Relaxed surfaces of HfK2Si3O9 (P63/m)

Miller indices refer to the conventional cell with roughly a = 6.9 Å, c = 10.2 Å. A slab's termination, or an adsorbate's site, needn't be the most stable one. Unless it was free, the lattice is the bulk crystal's, which may come from another functional.

A (10-10) slab (4 Hf, 8 K, 36 O and 12 Si atoms), relaxed in r2SCAN:
60
Lattice="6.9134 0 0 0 10.1977 0 0 0 27.3501" pbc="T T F"
O 5.213 7.648 8.007
O 0.064 2.549 8.656
K 6.911 5.663 8.709
Si 3.811 7.648 8.665
K 6.911 9.634 8.709
O 2.987 6.323 8.986
O 2.987 8.973 8.986
O 4.75 1.198 9.42
O 4.75 3.901 9.42
Si 5.571 2.549 9.589
Si 1.029 2.549 10.023
O 1.823 1.182 10.226
O 1.823 3.917 10.226
Hf 3.503 0.048 10.573
Hf 3.503 5.051 10.573
O 5.14 6.292 10.835
O 5.14 9.004 10.835
O 6.553 2.549 10.983
O 0.409 7.648 11.163
Si 5.706 7.648 11.455
O 2.518 6.272 11.95
O 2.518 9.024 11.95
Si 1.728 7.648 12.138
O 4.048 1.179 12.213
O 4.048 3.92 12.213
K 6.861 0.58 12.826
K 6.861 4.519 12.826
Si 3.805 2.549 12.995
O 5.506 7.648 13.087
O 2.29 2.549 13.649
O 1.167 7.648 13.702
O 4.864 2.549 14.263
Si 6.565 7.648 14.355
K 3.509 5.679 14.525
K 3.509 9.618 14.525
O 6.322 6.278 15.137
O 6.322 9.019 15.137
Si 1.729 2.549 15.212
O 0.939 1.173 15.4
O 0.939 3.925 15.4
Si 4.664 2.549 15.895
O 3.048 2.549 16.187
O 3.817 7.648 16.368
O 5.231 1.193 16.515
O 5.231 3.905 16.515
Hf 6.867 5.147 16.777
Hf 6.867 10.15 16.777
O 1.633 6.281 17.124
O 1.633 9.016 17.124
Si 2.428 7.648 17.327
Si 4.799 7.648 17.761
O 5.62 6.297 17.93
O 5.62 9 17.93
O 0.47 1.224 18.364
O 0.47 3.875 18.364
K 3.459 0.564 18.641
K 3.459 4.535 18.641
Si 6.559 2.549 18.685
O 3.393 7.648 18.695
O 5.157 2.549 19.343

A (10-11) slab (8 Hf, 16 K, 72 O and 24 Si atoms), relaxed in r2SCAN with the first 40 atoms held:
120
Lattice="12.3203 0 0 -3.8794 13.2715 0 0 0 25.8862" pbc="T T F"
Hf 0.341 3.701 11.504
Hf -1.599 10.337 11.504
K 6.04 1.765 12.083
K 4.1 8.401 12.083
O 1.749 2.343 12.191
Si 9.563 2.306 12.201
O 11.156 2.467 12.216
O 4.107 5.596 12.175
Si 7.623 8.942 12.201
O -0.191 8.979 12.191
O 9.216 9.103 12.216
O 2.167 12.231 12.175
O 8.843 3.693 12.716
O 6.903 10.328 12.716
K 10.26 6.601 12.943
K 8.32 13.236 12.943
O 3.279 0.529 13.252
O 9.208 1.154 13.332
O 0.368 4.684 13.329
O 1.339 7.165 13.252
O 7.268 7.79 13.332
O -1.571 11.32 13.329
Si 2.715 2.071 13.438
Si 0.775 8.707 13.438
O 6.494 4.524 13.461
O 4.555 11.16 13.461
O 4.009 3.004 13.573
O 2.069 9.64 13.573
Si 7.923 4.083 14.032
Si 5.984 10.718 14.032
Hf 4.561 4.935 14.086
Si 1.199 5.787 14.14
Hf 2.622 11.57 14.086
Si -0.74 12.423 14.14
O 7.054 0.23 14.599
O 5.114 6.865 14.599
Si 8.348 1.163 14.734
O 2.628 5.345 14.711
Si 6.408 7.799 14.734
O 0.689 11.981 14.711
O 5.14 4.558 7.893
O 2.089 9.419 7.927
K -0.229 10.446 7.85
O 2.492 12.106 7.862
O 5.722 7.328 8.079
O 5.17 1.742 8.202
O 7.658 1.039 8.269
O 10.474 1.776 8.416
Si 4.946 6.046 8.44
O 8.309 8.426 8.432
O 0.336 0.027 8.534
Si 6.229 0.367 8.488
O -1.684 6.811 8.478
Si 3.023 10.53 8.516
O 4.652 10.152 8.633
Si 5.356 3.213 8.937
Hf 6.514 9.214 8.945
Hf 8.737 2.533 9.029
O 9.345 4.442 9.014
O 7.352 10.982 9.147
Si 9.639 7.955 9.219
Si 11.736 1.253 9.252
O 6.826 3.371 9.517
Si 10.239 5.631 9.6
O 3.964 6.128 9.676
O -1.76 9.17 9.716
Si 8.272 12.189 9.675
O 0.326 2.416 9.834
K 0.821 7.502 9.942
O 5.619 0.055 9.97
O 2.644 10.818 10.113
K 2.681 0.839 10.194
O 4.284 3.569 10.161
O 11.216 0.096 10.401
O 9.26 6.778 10.384
O -0.907 5.146 10.573
O 0.018 11.415 10.612
O -2.868 11.739 10.65
O 1.942 4.817 10.739
O 8.859 1.833 10.836
Si 3.513 4.932 10.824
O 6.771 8.585 10.816
Si 1.559 11.857 10.77
K 4.918 12.265 11.052
K 7.056 5.609 11.209
O 1.71 2.005 14.733
O -0.238 8.641 14.721
O 8.773 5.22 14.763
O 6.849 11.854 14.762
O 7.884 2.716 14.938
O 5.947 9.354 14.952
O 0.284 6.186 15.441
O -1.684 12.797 15.43
K -0.738 3.208 15.495
K -2.557 9.951 15.579
O 9.051 0.466 16.026
O 5.38 4.761 16.022
O 7.147 7.183 16.021
O 3.498 11.276 15.951
Si 1.714 0.987 16.089
Si -0.262 7.634 16.086
K 3.22 8.144 16.343
O 0.117 0.741 16.415
O -1.863 7.405 16.379
Hf 9.2 5.777 16.681
Hf 7.214 12.454 16.657
K 5.514 1.813 16.8
Si 6.124 5.958 16.938
Si 4.156 12.482 16.909
O 2.685 1.632 17.141
O 10.336 4.474 17.193
O 0.68 8.295 17.153
O 8.186 11.013 17.231
K 2.845 4.324 17.365
K 1.085 11.157 17.447
O 5.504 11.872 17.616
O 7.452 5.358 17.654
O 5.069 6.845 17.703
O 3.001 13.144 17.73
K 6.388 9.281 18.112

A (11-23) slab (10 Hf, 20 K, 90 O and 30 Si atoms), relaxed in r2SCAN with the first 89 atoms held:
150
Lattice="11.9744 0 0 5.9872 14.5442 0 0 0 30.8797" pbc="T T F"
Si 8.292 3.233 12.081
Si 12.72 10.528 12.058
O 11.874 5.109 12.151
K 3.991 7.541 12.202
O 14.346 10.35 12.233
Si 7.546 10.147 12.433
O 5.887 0.73 12.627
K 9.979 12.799 12.619
O 11.445 2.604 12.699
O 4.567 4.523 12.727
O 16.441 11.816 12.706
O 7.508 4.398 12.85
O 7.407 11.692 12.828
O 9.073 9.696 12.877
Hf 5.987 13.19 13.016
O 10.554 0.143 13.204
O 8.889 2.14 13.156
O 10.454 7.437 13.183
O 1.521 0.019 13.326
O 13.395 7.313 13.305
O 6.517 9.232 13.333
O 12.075 11.106 13.405
K 13.97 13.581 13.414
Si 10.416 1.689 13.599
O 3.616 1.485 13.799
K 1.996 4.295 13.83
O 6.088 6.726 13.882
Si 5.241 1.307 13.974
Si 9.67 8.603 13.951
Hf 5.987 4.685 14.228
Si 2.305 0.768 14.505
Si 6.733 8.063 14.482
O 5.887 2.644 14.574
K 9.979 5.076 14.626
O 8.359 7.886 14.657
Si 13.533 7.682 14.857
K 15.966 10.334 15.042
O 5.457 0.139 15.123
O 10.454 9.352 15.13
O 5.887 12.809 15.051
O 10.554 2.058 15.151
O 1.521 1.934 15.273
O 3.086 7.231 15.3
O 13.395 9.227 15.252
Hf 11.974 10.725 15.44
O 4.466 4.973 15.607
O 10.554 12.223 15.628
O 8.889 14.219 15.579
O 7.407 4.848 15.729
O 12.504 6.767 15.757
O 6.088 8.641 15.829
K 7.983 11.116 15.837
O 13.495 12.099 15.75
Si 10.416 13.768 16.023
O 15.59 13.565 16.223
K 7.983 1.83 16.254
O 12.075 4.262 16.305
Si 3.683 6.138 16.375
Si 17.216 13.387 16.398
Hf 11.974 2.221 16.652
Si 12.72 5.599 16.905
Si 14.279 12.848 16.928
O 11.874 0.18 16.998
K 3.991 2.612 17.049
O 2.372 5.421 17.08
Si 7.546 5.217 17.281
K 9.979 7.87 17.466
O 11.874 10.345 17.475
O 5.457 12.219 17.547
O 4.466 6.887 17.553
O 10.554 14.137 17.575
O 9.073 4.766 17.724
O 7.407 6.763 17.676
O 13.495 14.013 17.697
Hf 5.987 8.261 17.864
O 10.454 2.508 18.03
O 14.876 11.755 18.003
O 4.567 9.758 18.051
O 1.42 2.384 18.152
O 6.517 4.302 18.18
O 7.508 9.634 18.174
O 12.075 6.176 18.252
K 13.97 8.651 18.261
Si 16.403 11.304 18.447
O 9.603 11.1 18.647
O 6.088 1.797 18.729
K 7.983 13.909 18.678
Si 9.67 3.674 18.799
Si 11.229 10.922 18.822
O 5.789 5.433 7.779
O 13.642 5.262 8.286
O 13.466 11.905 8.543
K 9.566 3.582 8.701
K 1.861 2.876 8.84
K 13.504 9.328 8.767
Si 5.297 6.208 9.012
O 3.74 6.797 9.214
O 6.14 7.62 9.385
Si 14.333 5.904 9.515
Hf 5.861 9.486 9.705
Si 13.292 12.591 9.919
O 12.624 14.132 10.008
O 11.683 3.255 10.081
O 13.398 6.931 10.402
O 16.234 10.39 10.402
O 5.512 5.335 10.453
O 4.681 2.725 10.647
O 2.947 4.745 10.625
Hf 6.062 1.303 10.776
O 7.591 2.451 10.845
O 14.73 12.615 10.842
O 7.354 9.902 10.851
O 12.357 11.714 10.976
Si 4.438 4.304 11.13
O 9.575 4.019 11.415
Si 11.247 3.733 11.509
K 7.756 6.596 11.462
O 12.114 9.14 11.501
Si 15.472 11.322 11.509
Hf 12.099 7.142 11.914
Hf 11.898 14.291 18.974
O 11.861 12.317 19.308
Si 6.698 3.17 19.393
Si 8.436 10.171 19.445
O 8.361 2.96 19.471
Si 1.605 2.699 19.74
O 9.261 8.798 19.944
O 11.62 9.744 19.892
O 10.42 4.457 20.002
O 16.583 11.535 19.979
O 3.113 2.161 20.134
O 13.458 4.319 20.117
Hf 11.936 5.603 20.121
O 7.8 11.074 20.548
O 10.612 14.527 20.49
O 12.481 1.875 20.589
O 6.203 3.571 20.824
O 11.378 7.325 20.83
Si 10.648 8.849 20.914
Si 3.575 0.97 21.248
O 2.18 0.09 21.461
K 5.931 12.403 21.842
Si 0.964 1.139 22.043
K 8.358 2.673 22.119
K 3.951 3.999 22.125
K 9.832 11.98 22.062
O 10.451 9.478 22.312
O 4.194 1.56 22.582
O 11.715 0.402 22.69
O 1.807 2.255 22.871

A (11-23) slab (10 Hf, 20 K, 90 O and 30 Si atoms), relaxed in r2SCAN with the first 89 atoms held:
150
Lattice="11.9744 0 0 5.9872 14.5442 0 0 0 30.8797" pbc="T T F"
Si 8.292 3.233 12.081
Si 12.72 10.528 12.058
O 11.874 5.109 12.151
K 3.991 7.541 12.202
O 14.346 10.35 12.233
Si 7.546 10.147 12.433
O 5.887 0.73 12.627
K 9.979 12.799 12.619
O 11.445 2.604 12.699
O 4.567 4.523 12.727
O 16.441 11.816 12.706
O 7.508 4.398 12.85
O 7.407 11.692 12.828
O 9.073 9.696 12.877
Hf 5.987 13.19 13.016
O 10.554 0.143 13.204
O 8.889 2.14 13.156
O 10.454 7.437 13.183
O 1.521 0.019 13.326
O 13.395 7.313 13.305
O 6.517 9.232 13.333
O 12.075 11.106 13.405
K 13.97 13.581 13.414
Si 10.416 1.689 13.599
O 3.616 1.485 13.799
K 1.996 4.295 13.83
O 6.088 6.726 13.882
Si 5.241 1.307 13.974
Si 9.67 8.603 13.951
Hf 5.987 4.685 14.228
Si 2.305 0.768 14.505
Si 6.733 8.063 14.482
O 5.887 2.644 14.574
K 9.979 5.076 14.626
O 8.359 7.886 14.657
Si 13.533 7.682 14.857
K 15.966 10.334 15.042
O 5.457 0.139 15.123
O 10.454 9.352 15.13
O 5.887 12.809 15.051
O 10.554 2.058 15.151
O 1.521 1.934 15.273
O 3.086 7.231 15.3
O 13.395 9.227 15.252
Hf 11.974 10.725 15.44
O 4.466 4.973 15.607
O 10.554 12.223 15.628
O 8.889 14.219 15.579
O 7.407 4.848 15.729
O 12.504 6.767 15.757
O 6.088 8.641 15.829
K 7.983 11.116 15.837
O 13.495 12.099 15.75
Si 10.416 13.768 16.023
O 15.59 13.565 16.223
K 7.983 1.83 16.254
O 12.075 4.262 16.305
Si 3.683 6.138 16.375
Si 17.216 13.387 16.398
Hf 11.974 2.221 16.652
Si 12.72 5.599 16.905
Si 14.279 12.848 16.928
O 11.874 0.18 16.998
K 3.991 2.612 17.049
O 2.372 5.421 17.08
Si 7.546 5.217 17.281
K 9.979 7.87 17.466
O 11.874 10.345 17.475
O 5.457 12.219 17.547
O 4.466 6.887 17.553
O 10.554 14.137 17.575
O 9.073 4.766 17.724
O 7.407 6.763 17.676
O 13.495 14.013 17.697
Hf 5.987 8.261 17.864
O 10.454 2.508 18.03
O 14.876 11.755 18.003
O 4.567 9.758 18.051
O 1.42 2.384 18.152
O 6.517 4.302 18.18
O 7.508 9.634 18.174
O 12.075 6.176 18.252
K 13.97 8.651 18.261
Si 16.403 11.304 18.447
O 9.603 11.1 18.647
O 6.088 1.797 18.729
K 7.983 13.909 18.678
Si 9.67 3.674 18.799
Si 11.229 10.922 18.822
O 5.822 5.477 7.778
O 13.636 5.241 8.287
O 13.467 11.902 8.542
K 9.57 3.595 8.703
K 13.478 9.324 8.777
K 1.858 2.858 8.857
Si 5.291 6.215 9.018
O 3.729 6.785 9.205
O 6.113 7.635 9.423
Si 14.323 5.892 9.514
Hf 5.865 9.507 9.696
Si 13.293 12.591 9.917
O 12.626 14.131 10.006
O 11.681 3.254 10.082
O 5.505 5.328 10.447
O 13.388 6.924 10.395
O 16.238 10.389 10.406
O 4.678 2.722 10.647
O 2.941 4.74 10.629
Hf 6.063 1.303 10.777
O 7.59 2.452 10.844
O 7.355 9.909 10.849
O 14.732 12.614 10.839
O 12.359 11.714 10.974
Si 4.433 4.299 11.132
O 9.574 4.02 11.415
Si 11.246 3.732 11.51
K 7.756 6.592 11.472
O 12.117 9.14 11.498
Si 15.471 11.323 11.511
Hf 12.098 7.14 11.916
Hf 11.905 14.301 18.967
O 11.86 12.314 19.309
Si 6.7 3.184 19.395
Si 8.434 10.176 19.441
O 8.349 2.983 19.476
Si 1.619 2.65 19.748
O 11.62 9.738 19.887
O 10.439 4.472 19.971
O 9.251 8.807 19.957
O 16.581 11.529 19.984
O 13.431 4.266 20.137
Hf 11.942 5.593 20.13
O 3.143 2.165 20.152
O 7.789 11.09 20.533
O 10.65 14.518 20.5
O 12.544 1.729 20.565
O 6.08 3.63 20.761
O 11.372 7.329 20.835
Si 10.649 8.843 20.904
Si 3.723 1.046 21.304
O 2.349 0.204 21.686
K 5.924 12.345 21.885
K 9.837 12.051 22.001
Si 1.012 1.174 22.101
K 3.729 4.072 22.079
O 10.454 9.508 22.296
O 4.503 1.7 22.502
K 6.956 2.198 22.633
O 11.859 0.275 22.746
O 1.552 2.479 22.867

A (10-11) slab (4 Hf, 8 K, 36 O and 12 Si atoms), relaxed in r2SCAN with the first 21 atoms held:
60
Lattice="6.9134 0 0 3.4567 11.8254 0 0 0 25.6588" pbc="T T F"
K 3.457 8.264 10.926
Hf 3.457 1.366 11.504
K 6.913 6.292 12.083
O 5.155 2.336 12.191
O 2.695 5.512 12.175
Si 7.383 9.826 12.201
O 7.675 11.4 12.216
O 5.85 9.524 12.716
K 3.457 11.7 12.943
O 2.521 1.668 13.329
O 7.326 3.296 13.252
O 8.389 9.162 13.332
Si 5.687 3.187 13.438
O 4.393 7.503 13.461
O 5.155 4.691 13.573
Si 5.218 8.75 14.032
Si 1.696 2.775 14.14
Hf 3.457 5.763 14.086
O 8.672 6.835 14.599
O 2.521 4.022 14.711
Si 8.14 8.339 14.734
O 3.656 6.032 7.811
K 4.158 2.787 7.968
O 8.343 7.626 8.055
O 5.992 4.68 8.19
O 6.931 0.325 8.432
Si 2.242 6.373 8.44
O 8.174 10.461 8.351
Si 5.126 5.852 8.746
O 5.702 7.351 8.921
Hf 6.93 8.995 8.949
O 5.359 10.2 9.021
Si 8.995 11.56 9.192
Si 4.459 11.414 9.57
O 4.641 0.946 9.716
O 1.894 5.518 9.725
O 4.465 5.475 10.227
K 6.995 2.896 10.288
O 9.998 10.813 10.334
O 1.778 0.616 10.504
O 2.934 3.247 10.566
Si 3.072 4.817 10.813
O 7.566 9.001 10.778
O 5.45 2.207 14.704
O 6.502 8.173 14.823
O 4.404 9.893 14.781
O 1.042 1.97 15.405
O 8.678 9.226 15.914
K 7.004 11.503 15.897
O 4.167 6.153 15.978
Si 6.408 1.83 16.054
O 6.136 0.239 16.269
K 6.89 5.427 16.731
Hf 3.658 10.265 16.651
Si 3.311 6.903 17.129
O 6.071 2.89 17.16
K 3.457 3.502 17.375
O 5.143 10.978 17.415
O 3.807 8.342 17.498
O 2.283 5.993 17.838

A (0001) slab (8 Hf, 16 K, 72 O and 24 Si atoms), relaxed in r2SCAN:
120
Lattice="6.9134 0 0 0 11.9744 0 0 0 35.9554" pbc="T T F"
K 4.458 4.037 7.867
K 0.991 6.605 8.134
Hf 0.225 11.866 8.376
O 2.256 4.406 8.751
O 2.586 8.345 8.83
O 6.377 1.501 8.976
O 5.53 5.956 8.976
O 6.003 10.584 9.089
O 1.815 11.719 9.306
O 5.57 3.637 10.263
Si 1.833 4.305 10.268
Si 3.039 8.416 10.326
Si 6.541 2.359 10.434
Si 5.896 5.303 10.354
O 1.168 2.791 10.539
O 0.611 5.357 10.625
O 4.629 8.892 10.564
Si 5.239 10.371 10.563
O 4.049 11.495 10.584
Si 2.447 11.256 10.779
O 2.203 9.697 11.062
O 2.775 7.263 11.414
O 2.867 4.438 11.496
O 6.12 1.463 11.671
O 6.269 10.577 11.744
O 5.322 5.842 11.761
O 1.846 0.165 11.936
K 0.169 7.897 12.193
K 3.58 2.102 12.399
Hf 3.531 5.921 12.742
Hf 0.057 0.107 13.024
K 6.907 4.139 13.424
K 3.481 9.907 13.662
O 1.799 6.113 13.931
O 4.16 4.381 14.047
O 4.397 7.343 14.022
O 5.214 0.149 14.081
O 0.878 1.589 14.178
O 0.843 10.645 14.224
O 6.572 6.523 15.349
Si 1.298 6.758 15.308
Si 5.271 7.532 15.344
O 1.523 8.395 15.3
O 5.887 9.07 15.262
O 3.028 0.559 15.424
Si 0.487 9.676 15.444
Si 4.668 0.756 15.464
Si 1.754 1.597 15.524
O 4.932 2.373 15.529
Si 3.94 3.698 15.475
O 2.407 3.109 15.649
O 1.859 6.145 16.679
O 5.196 0.037 16.792
O 4.323 4.562 16.767
O 4.502 7.457 16.752
O 0.942 1.334 16.878
O 0.699 10.308 16.903
K 0.063 4.021 17.373
K 3.452 9.964 17.474
Hf 3.509 6.06 17.92
Hf 6.861 11.902 18.035
K 0.005 7.997 18.482
K 3.393 1.966 18.582
O 2.515 4.653 19.078
O 2.757 7.654 19.052
O 6.047 1.425 19.188
O 5.174 5.95 19.164
O 5.868 10.505 19.203
O 1.598 11.816 19.277
O 1.049 2.879 20.306
O 5.438 3.614 20.427
Si 1.703 4.391 20.432
Si 6.43 2.289 20.48
Si 5.703 5.231 20.491
O 0.429 5.428 20.531
Si 2.97 8.286 20.512
Si 5.099 10.43 20.612
Si 2.158 11.203 20.647
O 3.798 11.438 20.606
O 4.483 8.892 20.693
O 1.934 9.567 20.656
O 2.613 7.317 21.732
O 2.578 4.398 21.777
O 6.21 1.606 21.908
O 5.156 5.839 21.875
O 5.974 10.619 21.933
O 1.658 11.849 22.025
K 6.889 8.054 22.293
K 3.463 1.849 22.531
Hf 3.4 5.88 22.931
Hf 6.839 0.066 23.214
K 6.79 3.885 23.556
K 3.287 10.065 23.762
O 1.611 5.822 24.019
O 5.048 0.145 24.195
O 4.101 7.385 24.211
O 4.25 4.525 24.285
O 0.59 1.549 24.46
O 0.681 10.698 24.541
O 1.253 8.264 24.893
Si 1.01 6.705 25.176
O 2.846 0.63 25.331
O 2.288 3.196 25.417
O 6.321 6.467 25.372
Si 5.131 7.59 25.392
O 5.741 9.069 25.392
Si 3.829 3.628 25.521
Si 4.474 0.684 25.601
Si 0.418 9.546 25.63
Si 1.624 1.682 25.687
O 4.801 2.35 25.693
O 1.641 6.242 26.649
O 4.368 7.378 26.867
O 4.84 0.031 26.98
O 3.993 4.486 26.979
O 0.871 9.616 27.126
O 1.201 1.581 27.204
Hf 3.232 6.095 27.579
K 2.466 11.356 27.821
K 5.912 1.95 28.088

A (20-23) slab (10 Hf, 20 K, 90 O and 30 Si atoms), relaxed in r2SCAN with the first 55 atoms held:
150
Lattice="6.9134 0 0 3.4567 27.1771 0 0 0 26.6583" pbc="T T F"
O 3.869 5.39 11.366
Si 2.231 5.247 11.528
Hf 3.457 15.437 11.53
Si 2.987 18.873 11.486
Si 4.683 25.626 11.532
Si 3.926 12 11.575
O 9.958 25.483 11.694
O 1.698 6.698 11.946
O 4.219 13.543 11.889
O 7.85 27.097 11.928
O 2.393 11.606 12.023
Si 5.152 4.709 12.138
K 3.457 22.319 12.273
O 7.675 23.104 12.331
O 7.85 9.48 12.37
O 5.155 16.259 12.388
K 6.913 1.607 12.648
O 4.932 11.134 12.559
O 1.981 4.172 12.748
Hf 6.913 7.653 12.654
K 6.913 13.699 12.659
O 5.977 5.826 12.937
O 5.215 26.224 12.919
O 2.695 19.379 12.976
K 6.913 20.164 13.034
Si 1.761 10.597 13.169
O 4.52 3.7 13.284
O 2.695 1.763 13.418
O 5.215 8.608 13.361
O 2.521 15.387 13.379
O 7.326 17 13.613
Si 2.987 3.306 13.732
Si 4.683 10.059 13.779
Si 5.687 16.857 13.775
Si 7.383 23.61 13.821
Hf 6.913 27.047 13.777
O 3.044 9.916 13.941
O 7.675 25.153 14.136
O 7.85 11.529 14.175
O 5.155 18.308 14.193
O 5.85 23.216 14.269
Si 8.609 16.319 14.385
K 3.457 6.752 14.52
O 5.155 0.692 14.635
O 7.675 7.537 14.577
O 4.393 21.09 14.617
O 8.389 22.744 14.805
K 3.457 13.217 14.894
Hf 3.457 19.263 14.9
K 3.457 25.309 14.906
O 5.438 15.782 14.995
O 2.695 3.812 15.223
O 5.215 10.657 15.165
O 2.521 17.436 15.183
K 6.913 4.597 15.28
K 4.465 19.968 6.867
O 3.147 10.721 7.249
K 7.55 9.891 7.319
O 4.872 13.551 7.78
K 6.649 25.874 7.822
O 8.974 19.979 7.867
O 4.171 26.628 7.892
O 5.592 7.978 8.248
K 3.718 5.686 8.337
Hf 3.467 12.207 8.281
O 5.095 3.41 8.529
O 1.711 13.067 8.497
O 6.947 15.199 8.529
O 6.032 23.471 8.528
K 3.511 23.968 8.666
O 6.616 5.671 8.843
O 1.295 7.795 8.834
O 5.913 19.509 8.867
Si 5.514 14.436 8.973
K 7.734 17.715 9.049
Si 0.466 0.284 9.203
O 0.77 1.89 9.218
Si 6.72 7.284 9.18
Si 9.175 20.75 9.234
Hf 6.76 3.733 9.382
Si 7.82 14.084 9.439
O 3.875 21.138 9.359
O 8.474 22.182 9.486
O 4.445 15.344 9.722
O 5.848 0.094 9.833
K 3.551 8.786 9.945
O 6.403 13.42 9.99
Si 5.175 20.32 10
K 3.438 2.069 10.123
O 4.05 11.508 10.051
O 7.887 25.051 10.104
O 1.738 4.528 10.183
Hf 6.864 23.202 10.245
O 4.909 26.819 10.413
O 8.669 14.682 10.645
O 8.887 19.777 10.553
O 6.268 7.563 10.728
O 6 21.412 10.851
Si 8.686 26.179 10.898
O 5.213 24.183 11.148
O 6.017 3.71 11.236
O 2.705 17.33 11.239
O 4.519 19.329 11.156
O 6.243 13.336 15.295
Si 5.233 22.192 15.363
O 7.987 15.351 15.643
O 6.067 27.119 15.712
Si 6.451 14.818 15.805
Hf 6.884 11.459 15.927
O 0.4 1.362 15.955
Si 7.342 8.052 16.041
Si 5.706 1.06 16.088
Si 8.04 21.903 16.148
O 6.479 21.521 16.183
O 7.575 9.59 16.422
O 8.949 20.563 16.354
O 4.38 23.101 16.447
O 5.899 7.474 16.56
Si 1.723 0.794 16.737
O 5.049 2.403 16.681
O 4.051 19.21 16.895
Hf 3.505 3.599 17.008
O 1.587 7.202 16.98
O 1.627 12.361 17.042
O 4.818 5.159 17.128
O 9.089 26.916 17.135
K 6.936 25.262 17.242
K 3.598 9.594 17.292
O 5.996 14.857 17.402
K 3.62 16.656 17.385
O 8.356 22.946 17.366
O 2.435 1.996 17.517
O 5.766 12.068 17.671
O 3.714 13.778 17.68
Si 5.265 6.572 17.818
Si 2.856 19.836 17.788
O 4.683 26.841 17.853
Si 2.144 13.52 17.957
Hf 3.256 23.033 18.027
O 2.127 4.789 18.116
Si 1.291 6.09 18.07
Si 5.311 13.518 18.141
O 8.906 18.78 18.543
Si 10.085 26.554 18.474
O 4.16 7.342 18.596
O 3.343 21.179 18.637
O 6.736 6.171 18.659
O 3.183 24.891 18.683
O 8.395 14.478 18.954
K 7.352 16.865 18.984

A (10-13) slab (8 Hf, 16 K, 72 O and 24 Si atoms), relaxed in r2SCAN with the first 50 atoms held:
120
Lattice="6.9134 0 0 3.4567 20.6546 0 0 0 27.1312" pbc="T T F"
O 9.307 19.39 11.43
K 3.457 4.528 11.714
O 7.326 8.522 11.737
O 5.215 16.12 11.716
Si 5.687 8.334 11.843
O 4.932 18.769 11.782
O 0.762 0.61 11.935
O 2.695 10.979 11.911
Hf 6.913 2.517 12.214
Si 1.696 7.627 12.245
K 6.913 11.702 12.222
K 3.457 13.988 12.206
Si 8.675 18.062 12.183
O 6.152 4.425 12.493
O 7.675 14.71 12.517
O 5.438 6.92 12.646
Si 4.683 17.355 12.585
K 3.457 0.507 12.715
O 5.155 9.569 12.712
O 3.044 17.168 12.691
O 1.063 6.299 12.999
O 1.698 3.015 13.293
Si 6.444 5.78 13.293
O 2.521 8.422 13.364
O 7.85 18.616 13.439
Hf 3.457 10.241 13.692
O 5.977 1.867 13.945
O 4.393 12.061 14.021
Si 7.383 14.703 14.091
O 5.215 17.468 14.091
O 5.85 14.184 14.386
O 3.869 3.315 14.693
O 8.672 10.914 14.672
O 8.389 13.563 14.738
K 3.457 19.976 14.67
Si 2.231 3.128 14.799
O 6.152 5.773 14.867
O 7.675 16.058 14.891
Si 5.218 12.856 15.139
Si 5.152 2.42 15.201
K 3.457 6.495 15.178
K 6.913 8.781 15.162
Hf 6.913 17.965 15.17
O 6.152 19.873 15.449
O 4.219 9.504 15.473
Si 8.14 12.149 15.541
O 1.981 1.714 15.602
O 6.501 11.961 15.647
O 1.698 4.363 15.668
K 3.457 15.955 15.671
O 1.012 2.004 7.933
Hf 6.934 0.355 8.15
O 6.253 12.122 8.063
O 1.847 7.337 8.219
Si 3.923 4.629 8.416
O 5.077 0.765 8.533
O 2.408 4.182 8.455
O 4.461 6.067 8.485
K 7.14 9.737 8.461
O 3.898 13.549 8.508
O 4.917 3.421 8.689
Si 1.732 2.796 9.148
Si 5.318 12.73 9.142
Si 2.437 13.513 9.107
O 6.141 16.447 9.064
K 6.854 18.786 9.227
Hf 3.262 7.787 9.337
K 3.683 16.652 9.287
Si 4.618 1.972 9.521
O 2.743 9.685 9.523
O 8.635 14.826 9.476
O 3.002 1.899 9.641
O 4.192 19.935 9.569
K 7.035 6.037 9.656
O 8.908 12.134 9.735
O 4.557 11.556 10.075
O 5.17 8.182 10.312
O 5.896 13.714 10.271
O 0.872 3.266 10.375
Si 3.076 10.998 10.372
Hf 6.814 15.542 10.577
O 5.25 2.025 10.959
O 2.519 7.004 10.994
O 7.921 17.282 11.021
Si 3.916 19.886 11.211
O 4.514 1.041 15.818
Si 2.997 0.575 16.29
O 5.949 3.185 16.327
O 8.584 18.386 16.288
O 4.368 13.458 16.361
O 5.952 17.193 16.823
Hf 7.034 4.852 16.896
Si 3.816 9.45 17.022
O 8.675 12.261 17.05
O 7.844 6.725 17.156
O 2.335 8.836 17.203
O 4.873 8.258 17.604
O 3.89 18.574 17.558
O 2.698 0.703 17.834
Si 9.164 18.635 17.776
O 5.163 5.567 17.938
O 4.105 10.759 17.877
K 6.76 14.733 18.009
Hf 3.655 12.725 18.064
Si 5.235 17.824 18.123
Si 1.573 7.738 18.228
Si 4.428 6.884 18.259
K 7.068 1.29 18.405
K 3.307 3.283 18.427
O 0.826 3.946 18.379
O 8.889 17.118 18.586
O 8.806 19.939 18.558
O 2.548 14.489 18.809
O 4.538 16.362 18.805
O 2.971 6.907 18.862
Si 3.018 15.972 18.865
K 6.662 10.817 18.999
O 5.134 13.044 19.127
O 6.099 18.508 19.229
O 7.591 8.422 19.293
